Relaxed structures: SrAu4ZnIn

Films of SrAu4ZnIn with (100) faces were cut to different thicknesses. Each has the bulk's composition, and bare surfaces. The in-plane lattice was held at the bulk's, and all atoms relaxed.

The (100) surface of SrAu4ZnIn (I-4m2), 3.5 Å film, relaxed in r2SCAN:
7
Lattice="5.5228 0 0 0 7.1598 0 0 0 15.7824" pbc="T T F"
Au 5.504 2.187 6.497
Au 5.504 4.972 6.497
In 1.382 0 7.891
Zn 4.228 0 7.891
Sr 2.747 3.58 7.891
Au 5.504 2.187 9.285
Au 5.504 4.972 9.285

The (100) surface of SrAu4ZnIn (I-4m2), 3.5 Å film, relaxed in PBEsol:
7
Lattice="5.4623 0 0 0 7.0988 0 0 0 15.7824" pbc="T T F"
Au 5.436 2.17 6.517
Au 5.436 4.929 6.517
In 1.396 0 7.891
Zn 4.19 0 7.891
Sr 2.711 3.549 7.891
Au 5.436 2.17 9.265
Au 5.436 4.929 9.265

The (100) surface of SrAu4ZnIn (I-4m2), 7.1 Å film, relaxed in r2SCAN:
14
Lattice="5.5228 0 0 0 7.1598 0 0 0 19.3319" pbc="T T F"
Au 5.513 2.202 6.748
Au 5.513 4.958 6.748
Sr 2.741 3.58 7.472
In 1.484 0 7.585
Zn 4.258 0 8.213
Au 5.433 2.058 9.56
Au 5.433 5.102 9.56
Au 2.672 1.522 9.772
Au 2.672 5.638 9.772
Zn 1.497 3.58 11.119
In 4.246 3.58 11.747
Sr 5.502 0 11.86
Au 2.751 1.378 12.584
Au 2.751 5.782 12.584

The (100) surface of SrAu4ZnIn (I-4m2), 7.1 Å film, relaxed in PBEsol:
14
Lattice="5.4623 0 0 0 7.0988 0 0 0 19.3319" pbc="T T F"
Au 5.431 2.182 6.756
Au 5.431 4.917 6.756
Sr 2.691 3.549 7.538
In 1.478 0 7.603
Zn 4.223 0 8.188
Au 5.395 2.068 9.531
Au 5.395 5.031 9.531
Au 2.663 1.482 9.801
Au 2.663 5.617 9.801
Zn 1.492 3.549 11.144
In 4.209 3.549 11.728
Sr 5.422 0 11.794
Au 2.7 1.367 12.576
Au 2.7 5.732 12.576

The (100) surface of SrAu4ZnIn (I-4m2), 10.6 Å film, relaxed in r2SCAN:
21
Lattice="5.5228 0 0 0 7.1598 0 0 0 22.8814" pbc="T T F"
Au 0.13 2.219 6.531
Au 0.13 4.94 6.531
In 1.42 0 7.606
Sr 2.834 3.58 7.568
Zn 4.159 0 8.283
Au 5.473 2.142 9.327
Au 5.473 5.017 9.327
Au 2.655 1.477 10.006
Au 2.655 5.683 10.006
Sr 5.484 0 11.441
Zn 1.314 3.58 11.441
In 4.096 3.58 11.441
Au 2.655 1.477 12.875
Au 2.655 5.683 12.875
Au 5.473 2.142 13.554
Au 5.473 5.017 13.554
Zn 4.159 0 14.598
In 1.42 0 15.275
Sr 2.834 3.58 15.314
Au 0.13 2.219 16.351
Au 0.13 4.94 16.351

The (100) surface of SrAu4ZnIn (I-4m2), 10.6 Å film, relaxed in PBEsol:
21
Lattice="5.4623 0 0 0 7.0988 0 0 0 22.8814" pbc="T T F"
Au 0.044 2.191 6.601
Au 0.044 4.908 6.601
In 1.435 0 7.648
Sr 2.748 3.549 7.63
Zn 4.157 0 8.229
Au 5.444 2.13 9.358
Au 5.444 4.969 9.358
Au 2.663 1.444 10.017
Au 2.663 5.654 10.017
Sr 5.438 0 11.441
Zn 1.31 3.549 11.441
In 4.055 3.549 11.441
Au 2.663 1.444 12.865
Au 2.663 5.654 12.865
Au 5.444 2.13 13.524
Au 5.444 4.969 13.524
Zn 4.157 0 14.652
In 1.435 0 15.233
Sr 2.748 3.549 15.252
Au 0.044 2.191 16.28
Au 0.044 4.908 16.28
